Relaxed structures from a DFT study of interstitial O at the 30° Shockley partial in Ge (Fd-3m)

They can include metastable forms and reference structures, such as a clean host or a free molecule. Learned potentials proposed many of the starting structures, and made any amorphous part.

The defect in the dipole's cell (Ge576O), relaxed in r2SCAN:
577
Lattice="21.4749 -19.7064 0.976 20.3655 19.7064 -0.8394 0 0 16.0607" pbc="T T T"
Ge 12.516 9.424 -0.333
Ge 28.772 10.254 -0.284
Ge 17.226 6.143 -0.161
Ge 26.493 6.965 -0.198
Ge 26.472 9.414 -0.201
Ge 14.857 10.232 -0.208
Ge 14.888 12.701 -0.176
Ge 21.942 2.86 -0.06
Ge 17.279 3.685 -0.096
Ge 24.244 3.687 -0.09
Ge 24.188 6.141 -0.142
Ge 19.547 6.958 -0.135
Ge 19.528 9.416 -0.146
Ge 21.847 10.235 -0.145
Ge 21.855 12.693 -0.11
Ge 17.226 13.517 -0.113
Ge 24.17 13.514 -0.141
Ge 24.207 15.971 -0.072
Ge 17.286 15.979 -0.031
Ge 19.625 16.808 -0.015
Ge 15.198 0.404 0.07
Ge 22.042 0.405 0.054
Ge 12.934 -0.43 0.152
Ge 12.97 -2.901 0.285
Ge 26.89 -2.857 0.271
Ge 29.332 -6.947 0.43
Ge 10.748 -6.302 0.459
Ge 10.741 -3.896 0.459
Ge 8.411 -7.022 0.584
Ge 31.687 -6.139 0.556
Ge 6.143 -2.895 0.704
Ge 31.865 -3.675 0.799
Ge 6.203 -0.409 0.88
Ge 34.18 -2.864 1.018
Ge 3.947 0.429 0.98
Ge 41.292 -0.425 1.116
Ge 39.006 0.415 1.179
Ge 4.232 2.887 1.205
Ge 6.602 3.688 1.284
Ge 34.284 -0.396 1.375
Ge 6.648 6.155 1.37
Ge 34.563 3.765 1.497
Ge 34.584 6.204 1.538
Ge 8.998 6.94 1.581
Ge 32.26 2.987 1.706
Ge 13.713 6.135 1.748
Ge 29.958 7.01 1.664
Ge 29.944 9.449 1.691
Ge 11.358 10.251 1.659
Ge 9.599 -0.653 1.794
Ge 11.434 2.81 1.753
Ge 13.754 3.67 1.831
Ge 27.712 3.697 1.84
Ge 27.667 6.153 1.793
Ge 16.042 6.956 1.83
Ge 16.032 9.419 1.814
Ge 25.314 10.229 1.816
Ge 25.314 12.679 1.846
Ge 18.458 2.861 1.935
Ge 25.418 2.867 1.915
Ge 20.77 3.681 1.937
Ge 20.713 6.137 1.881
Ge 23.026 6.956 1.867
Ge 23.003 9.41 1.858
Ge 18.361 10.236 1.859
Ge 18.38 12.698 1.897
Ge 20.705 13.519 1.909
Ge 30.113 -0.42 1.983
Ge 25.55 0.41 2.003
Ge 20.757 15.977 1.986
Ge 23.078 16.809 1.96
Ge 16.285 -0.421 2.131
Ge 23.251 -0.417 2.05
Ge 11.748 0.383 2.132
Ge 18.585 0.407 2.087
Ge 18.762 -16.817 2.195
Ge 21.085 -15.987 2.174
Ge 21.137 -13.528 2.248
Ge 21.066 -3.691 2.205
Ge 16.42 -2.877 2.222
Ge 23.377 -2.872 2.208
Ge 16.525 -12.689 2.306
Ge 23.464 -12.709 2.265
Ge 16.525 -10.239 2.332
Ge 23.48 -10.248 2.296
Ge 18.836 -9.42 2.292
Ge 25.81 -9.435 2.345
Ge 18.812 -6.966 2.278
Ge 25.798 -6.971 2.323
Ge 14.173 -6.166 2.345
Ge 21.125 -6.147 2.266
Ge 14.128 -3.712 2.29
Ge 28.088 -3.689 2.327
Ge 28.128 -6.153 2.41
Ge 9.582 -3.01 2.433
Ge 32.25 0.629 2.351
Ge 30.496 -10.279 2.514
Ge 11.896 -9.461 2.455
Ge 11.882 -7.022 2.479
Ge 30.403 -2.833 2.513
Ge 32.862 -6.976 2.601
Ge 7.256 -6.216 2.611
Ge 7.278 -3.778 2.657
Ge 35.215 -6.183 2.812
Ge 7.578 0.375 2.804
Ge 35.346 -3.723 2.966
Ge 37.677 -2.899 2.998
Ge 2.83 -0.425 2.981
Ge 0.546 0.416 3.044
Ge 37.905 -0.434 3.191
Ge 35.649 0.404 3.287
Ge 7.8 2.823 3.273
Ge 35.703 2.888 3.452
Ge 10.177 6.079 3.626
Ge 33.429 7.01 3.564
Ge 10.172 3.582 3.687
Ge 31.099 3.879 3.678
Ge 31.092 6.287 3.683
Ge 12.515 6.928 3.733
Ge 12.524 9.409 3.694
Ge 28.789 10.238 3.729
Ge 28.87 2.884 3.845
Ge 26.505 6.968 3.81
Ge 26.478 9.419 3.81
Ge 14.861 10.227 3.817
Ge 14.948 2.852 3.882
Ge 17.27 3.678 3.921
Ge 24.251 3.685 3.92
Ge 17.218 6.137 3.855
Ge 24.199 6.14 3.87
Ge 19.54 6.956 3.88
Ge 19.527 9.415 3.868
Ge 21.846 10.236 3.869
Ge 14.888 12.696 3.856
Ge 21.862 12.695 3.903
Ge 17.226 13.512 3.915
Ge 24.18 13.518 3.87
Ge 24.227 15.976 3.938
Ge 28.91 0.41 3.955
Ge 21.949 2.862 3.953
Ge 17.312 15.972 4.022
Ge 19.635 16.807 4.025
Ge 19.792 -0.414 4.083
Ge 26.642 -0.414 4.062
Ge 15.072 0.4 4.118
Ge 22.09 0.408 4.055
Ge 22.219 -16.817 4.175
Ge 17.638 -15.979 4.23
Ge 24.559 -15.988 4.197
Ge 17.592 -3.696 4.23
Ge 24.555 -3.696 4.242
Ge 19.893 -2.87 4.2
Ge 12.765 -0.456 4.231
Ge 17.672 -13.522 4.294
Ge 24.619 -13.526 4.276
Ge 19.987 -12.702 4.266
Ge 26.959 -12.716 4.343
Ge 19.993 -10.244 4.296
Ge 15.367 -9.423 4.349
Ge 22.313 -9.427 4.3
Ge 15.345 -6.973 4.34
Ge 22.292 -6.969 4.284
Ge 17.65 -6.15 4.286
Ge 24.613 -6.154 4.312
Ge 12.97 -2.903 4.307
Ge 26.868 -2.863 4.281
Ge 13.068 -10.265 4.43
Ge 26.986 -10.246 4.367
Ge 29.338 -6.952 4.445
Ge 29.327 -9.435 4.492
Ge 10.7 -6.173 4.484
Ge 10.683 -3.71 4.491
Ge 31.702 -3.613 4.537
Ge 8.407 -7.021 4.6
Ge 31.681 -6.106 4.557
Ge 6.186 -2.924 4.71
Ge 6.399 -0.458 4.826
Ge 34.099 -2.861 4.911
Ge 4.097 0.408 4.945
Ge 32.313 0.631 4.915
Ge 41.235 -0.425 5.183
Ge 4.254 2.877 5.209
Ge 34.454 -0.421 5.264
Ge 38.951 0.418 5.258
Ge 6.616 3.678 5.279
Ge 6.657 6.148 5.374
Ge 34.585 3.776 5.478
Ge 34.591 6.213 5.547
Ge 32.29 2.986 5.587
Ge 9.003 6.936 5.592
Ge 29.952 7.018 5.728
Ge 29.943 9.454 5.732
Ge 11.35 10.262 5.666
Ge 11.403 2.791 5.784
Ge 27.702 3.705 5.846
Ge 13.705 6.117 5.772
Ge 27.66 6.16 5.814
Ge 16.037 6.944 5.85
Ge 16.034 9.408 5.833
Ge 25.311 10.23 5.827
Ge 30.26 -0.368 5.897
Ge 18.461 2.863 5.946
Ge 25.41 2.869 5.937
Ge 13.738 3.647 5.854
Ge 20.77 3.683 5.947
Ge 20.714 6.138 5.892
Ge 23.026 6.957 5.875
Ge 23.002 9.41 5.871
Ge 18.364 10.227 5.877
Ge 18.388 12.687 5.913
Ge 25.308 12.678 5.865
Ge 20.713 13.514 5.923
Ge 20.78 15.973 6.006
Ge 23.099 16.808 5.975
Ge 16.321 -0.422 6.095
Ge 23.222 -0.417 6.097
Ge 18.609 0.409 6.066
Ge 25.512 0.413 6.064
Ge 18.757 -16.815 6.223
Ge 21.081 -15.983 6.199
Ge 21.059 -3.691 6.222
Ge 16.423 -2.878 6.228
Ge 23.368 -2.872 6.224
Ge 21.134 -13.524 6.268
Ge 16.531 -12.684 6.315
Ge 23.461 -12.702 6.284
Ge 16.526 -10.234 6.346
Ge 23.481 -10.24 6.312
Ge 18.837 -9.419 6.309
Ge 18.81 -6.965 6.298
Ge 25.805 -6.959 6.336
Ge 21.122 -6.147 6.284
Ge 14.133 -3.715 6.311
Ge 28.102 -3.662 6.324
Ge 11.573 0.356 6.256
Ge 11.897 -9.464 6.441
Ge 25.813 -9.425 6.361
Ge 11.886 -7.027 6.441
Ge 14.178 -6.168 6.353
Ge 28.138 -6.133 6.415
Ge 30.437 -2.797 6.419
Ge 30.496 -10.284 6.528
Ge 32.846 -6.958 6.606
Ge 7.249 -6.222 6.632
Ge 9.549 -2.999 6.583
Ge 7.255 -3.786 6.705
Ge 35.19 -6.163 6.825
Ge 35.235 -3.692 6.939
Ge 2.902 -0.423 6.942
Ge 7.391 0.412 6.929
Ge 37.597 -2.888 6.994
Ge 0.616 0.418 7.018
Ge 37.746 -0.417 7.248
Ge 9.528 -0.647 7.258
Ge 7.764 2.845 7.307
Ge 35.444 0.448 7.364
Ge 35.656 2.916 7.474
Ge 10.168 6.083 7.646
Ge 33.433 7.013 7.578
Ge 10.154 3.589 7.709
Ge 31.153 3.706 7.673
Ge 31.138 6.168 7.687
Ge 12.508 6.933 7.746
Ge 12.519 9.415 7.7
Ge 28.771 10.257 7.744
Ge 26.487 6.977 7.819
Ge 26.469 9.422 7.822
Ge 14.857 10.232 7.825
Ge 29.065 0.454 7.914
Ge 14.965 2.85 7.897
Ge 28.863 2.903 7.851
Ge 17.28 3.683 7.936
Ge 24.237 3.689 7.934
Ge 17.227 6.141 7.872
Ge 24.185 6.143 7.885
Ge 19.548 6.956 7.897
Ge 19.53 9.414 7.888
Ge 21.849 10.233 7.887
Ge 14.884 12.703 7.856
Ge 21.858 12.691 7.923
Ge 17.224 13.515 7.918
Ge 24.172 13.513 7.891
Ge 26.759 -0.406 8.042
Ge 21.936 2.862 7.967
Ge 17.284 15.977 8.007
Ge 24.214 15.97 7.964
Ge 19.624 16.808 8.022
Ge 19.738 -0.417 8.108
Ge 15.199 0.402 8.101
Ge 22.034 0.407 8.077
Ge 22.236 -16.816 8.184
Ge 17.615 -15.982 8.25
Ge 24.574 -15.989 8.203
Ge 17.58 -3.694 8.246
Ge 24.558 -3.687 8.248
Ge 19.88 -2.871 8.215
Ge 12.934 -0.43 8.182
Ge 17.661 -13.523 8.312
Ge 24.626 -13.527 8.284
Ge 19.98 -12.703 8.284
Ge 19.993 -10.244 8.312
Ge 22.314 -9.425 8.316
Ge 22.296 -6.966 8.298
Ge 17.639 -6.149 8.303
Ge 24.618 -6.148 8.324
Ge 12.97 -2.901 8.316
Ge 26.878 -2.859 8.283
Ge 26.967 -12.723 8.352
Ge 26.988 -10.25 8.379
Ge 13.051 -10.246 8.446
Ge 15.361 -9.428 8.365
Ge 15.333 -6.978 8.359
Ge 29.326 -9.433 8.504
Ge 29.33 -6.948 8.456
Ge 10.749 -6.302 8.489
Ge 10.742 -3.896 8.489
Ge 31.672 -3.591 8.478
Ge 8.411 -7.02 8.613
Ge 31.665 -6.09 8.563
Ge 6.148 -2.895 8.738
Ge 34.041 -2.834 8.937
Ge 6.204 -0.409 8.912
Ge 3.949 0.429 9.013
Ge 41.292 -0.425 9.15
Ge 39.006 0.416 9.214
Ge 4.233 2.887 9.237
Ge 6.602 3.687 9.314
Ge 34.265 -0.383 9.384
Ge 6.648 6.155 9.4
Ge 34.563 3.771 9.524
Ge 34.585 6.209 9.567
Ge 8.997 6.939 9.612
Ge 32.255 3.011 9.73
Ge 29.956 7.018 9.691
Ge 29.944 9.455 9.72
Ge 11.349 10.264 9.674
Ge 9.6 -0.654 9.825
Ge 11.435 2.809 9.784
Ge 27.689 3.739 9.847
Ge 13.714 6.133 9.78
Ge 27.656 6.183 9.812
Ge 16.032 9.421 9.846
Ge 25.316 10.228 9.847
Ge 25.408 2.874 9.939
Ge 13.755 3.668 9.863
Ge 20.714 6.136 9.913
Ge 16.043 6.957 9.862
Ge 23.027 6.956 9.898
Ge 23.005 9.41 9.89
Ge 18.361 10.236 9.891
Ge 18.379 12.698 9.927
Ge 25.317 12.677 9.877
Ge 20.705 13.518 9.94
Ge 30.085 -0.373 10.007
Ge 25.529 0.416 10.02
Ge 18.458 2.861 9.967
Ge 20.77 3.68 9.968
Ge 20.755 15.976 10.02
Ge 23.078 16.807 9.994
Ge 23.235 -0.414 10.073
Ge 18.585 0.407 10.117
Ge 18.763 -16.817 10.228
Ge 21.086 -15.986 10.206
Ge 21.057 -3.691 10.231
Ge 23.363 -2.869 10.227
Ge 16.286 -0.421 10.162
Ge 11.749 0.382 10.163
Ge 21.137 -13.527 10.279
Ge 16.526 -12.686 10.336
Ge 23.464 -12.708 10.295
Ge 23.48 -10.247 10.326
Ge 18.836 -9.419 10.322
Ge 18.812 -6.965 10.308
Ge 21.124 -6.147 10.296
Ge 14.129 -3.711 10.321
Ge 28.071 -3.678 10.331
Ge 16.421 -2.876 10.254
Ge 16.525 -10.236 10.362
Ge 25.809 -9.432 10.374
Ge 25.795 -6.968 10.35
Ge 14.173 -6.164 10.376
Ge 28.123 -6.144 10.43
Ge 30.388 -2.81 10.368
Ge 32.238 0.657 10.365
Ge 30.494 -10.281 10.542
Ge 11.897 -9.458 10.485
Ge 11.883 -7.02 10.509
Ge 9.585 -3.01 10.465
Ge 32.846 -6.957 10.606
Ge 7.258 -6.217 10.642
Ge 7.282 -3.779 10.689
Ge 35.192 -6.164 10.827
Ge 7.58 0.375 10.835
Ge 35.229 -3.697 10.938
Ge 37.603 -2.898 10.996
Ge 2.831 -0.426 11.013
Ge 0.546 0.416 11.076
Ge 37.885 -0.438 11.215
Ge 35.625 0.396 11.319
Ge 7.801 2.824 11.304
Ge 35.693 2.884 11.48
Ge 33.43 7.016 11.594
Ge 10.173 3.584 11.717
Ge 31.097 3.898 11.703
Ge 10.177 6.08 11.656
Ge 31.092 6.302 11.711
Ge 12.518 9.421 11.714
Ge 28.843 2.957 11.843
Ge 12.512 6.937 11.759
Ge 26.505 6.97 11.845
Ge 26.479 9.42 11.844
Ge 14.854 10.24 11.84
Ge 28.79 10.237 11.761
Ge 28.841 0.513 11.919
Ge 14.95 2.853 11.915
Ge 17.219 6.137 11.886
Ge 24.199 6.142 11.902
Ge 19.542 6.955 11.912
Ge 19.527 9.415 11.899
Ge 21.847 10.235 11.901
Ge 14.876 12.712 11.873
Ge 21.862 12.694 11.933
Ge 17.216 13.518 11.938
Ge 24.181 13.515 11.902
Ge 21.949 2.862 11.984
Ge 17.272 3.678 11.953
Ge 24.251 3.686 11.952
Ge 17.266 15.979 12.029
Ge 24.229 15.974 11.969
Ge 19.605 16.807 12.042
Ge 19.792 -0.414 12.114
Ge 26.615 -0.402 12.076
Ge 22.089 0.408 12.086
Ge 22.218 -16.818 12.206
Ge 24.558 -15.988 12.228
Ge 19.896 -2.87 12.232
Ge 15.074 0.4 12.151
Ge 17.631 -15.981 12.259
Ge 17.669 -13.524 12.324
Ge 24.618 -13.526 12.306
Ge 19.985 -12.703 12.297
Ge 19.993 -10.244 12.326
Ge 22.312 -9.427 12.33
Ge 22.292 -6.968 12.314
Ge 24.613 -6.152 12.341
Ge 17.651 -6.149 12.317
Ge 17.594 -3.696 12.262
Ge 24.537 -3.693 12.255
Ge 12.972 -2.903 12.339
Ge 26.842 -2.856 12.285
Ge 12.766 -0.456 12.262
Ge 26.958 -12.716 12.372
Ge 26.983 -10.246 12.396
Ge 15.368 -9.42 12.379
Ge 15.346 -6.971 12.371
Ge 31.678 -3.613 12.393
Ge 13.07 -10.261 12.46
Ge 29.323 -9.434 12.519
Ge 29.327 -6.951 12.465
Ge 10.701 -6.173 12.515
Ge 10.685 -3.71 12.523
Ge 8.409 -7.022 12.631
Ge 31.664 -6.1 12.562
Ge 6.187 -2.925 12.74
Ge 34.046 -2.856 12.942
Ge 6.4 -0.458 12.856
Ge 32.289 0.652 12.922
Ge 4.098 0.408 12.975
Ge 41.225 -0.426 13.209
Ge 4.255 2.877 13.239
Ge 34.414 -0.423 13.295
Ge 38.939 0.413 13.283
Ge 6.616 3.679 13.309
Ge 6.657 6.15 13.404
Ge 34.582 3.779 13.506
Ge 32.286 2.996 13.611
Ge 34.592 6.215 13.577
Ge 9.003 6.939 13.621
Ge 11.346 10.273 13.688
Ge 30.163 -0.254 13.807
Ge 11.403 2.792 13.814
Ge 13.702 6.123 13.799
Ge 29.954 7.017 13.763
Ge 29.944 9.454 13.766
Ge 13.737 3.651 13.883
Ge 27.703 3.708 13.886
Ge 20.716 6.138 13.924
Ge 27.661 6.161 13.852
Ge 16.035 6.949 13.877
Ge 23.028 6.955 13.909
Ge 16.03 9.414 13.857
Ge 23.003 9.409 13.903
Ge 18.361 10.231 13.904
Ge 25.313 10.226 13.863
Ge 18.383 12.693 13.937
Ge 25.309 12.675 13.898
Ge 20.709 13.516 13.95
Ge 18.463 2.862 13.978
Ge 25.411 2.871 13.969
Ge 20.773 3.682 13.98
Ge 20.766 15.975 14.023
Ge 23.09 16.809 13.997
Ge 30.274 -2.663 14.089
Ge 16.324 -0.422 14.128
Ge 23.222 -0.418 14.129
Ge 18.613 0.408 14.099
Ge 25.511 0.416 14.096
Ge 21.076 -15.985 14.229
Ge 18.75 -16.819 14.251
Ge 21.132 -13.526 14.298
Ge 16.531 -12.682 14.346
Ge 23.458 -12.703 14.314
Ge 23.479 -10.242 14.342
Ge 18.838 -9.418 14.34
Ge 18.811 -6.964 14.329
Ge 21.124 -6.147 14.315
Ge 14.135 -3.714 14.343
Ge 21.066 -3.691 14.255
Ge 28.037 -3.666 14.331
Ge 16.426 -2.878 14.26
Ge 23.377 -2.872 14.257
Ge 11.573 0.356 14.286
Ge 16.527 -10.233 14.377
Ge 25.811 -9.427 14.391
Ge 25.805 -6.962 14.367
Ge 14.179 -6.168 14.384
Ge 28.137 -6.136 14.443
Ge 11.898 -9.464 14.473
Ge 11.887 -7.027 14.473
Ge 30.494 -10.28 14.555
Ge 32.845 -6.945 14.621
Ge 9.55 -2.999 14.613
Ge 7.249 -6.223 14.663
Ge 7.255 -3.787 14.736
Ge 35.19 -6.159 14.855
Ge 35.212 -3.69 14.972
Ge 37.577 -2.887 15.019
Ge 2.899 -0.423 14.969
Ge 0.613 0.417 15.044
Ge 7.391 0.413 14.959
Ge 9.528 -0.647 15.288
Ge 37.734 -0.417 15.275
Ge 7.764 2.847 15.337
Ge 35.427 0.439 15.395
O 31.4 -2.631 15.484
Ge 35.647 2.909 15.504
Ge 33.432 7.011 15.609
Ge 10.154 3.591 15.739
Ge 31.159 3.695 15.708
Ge 10.167 6.085 15.675
Ge 31.14 6.16 15.721
Ge 12.506 6.939 15.774
Ge 29.077 0.427 15.943
Ge 14.964 2.852 15.926
Ge 28.873 2.88 15.886
Ge 19.744 -0.417 16.142
Ge 26.763 -0.406 16.074
Ge 22.234 -16.817 16.212
Ge 24.572 -15.989 16.232
Ge 19.887 -2.872 16.249
Ge 17.608 -15.987 16.279
Ge 17.658 -13.527 16.342
Ge 24.626 -13.528 16.314
Ge 19.978 -12.706 16.314
Ge 19.993 -10.246 16.343
Ge 22.314 -9.426 16.347
Ge 22.298 -6.966 16.329
Ge 17.64 -6.15 16.334
Ge 17.585 -3.694 16.278
Ge 24.569 -3.689 16.288
Ge 26.967 -12.723 16.382
Ge 26.988 -10.251 16.41
Ge 15.361 -9.429 16.396
Ge 15.334 -6.978 16.39
Ge 24.622 -6.15 16.358
Ge 13.051 -10.248 16.477
Ge 29.326 -9.432 16.533
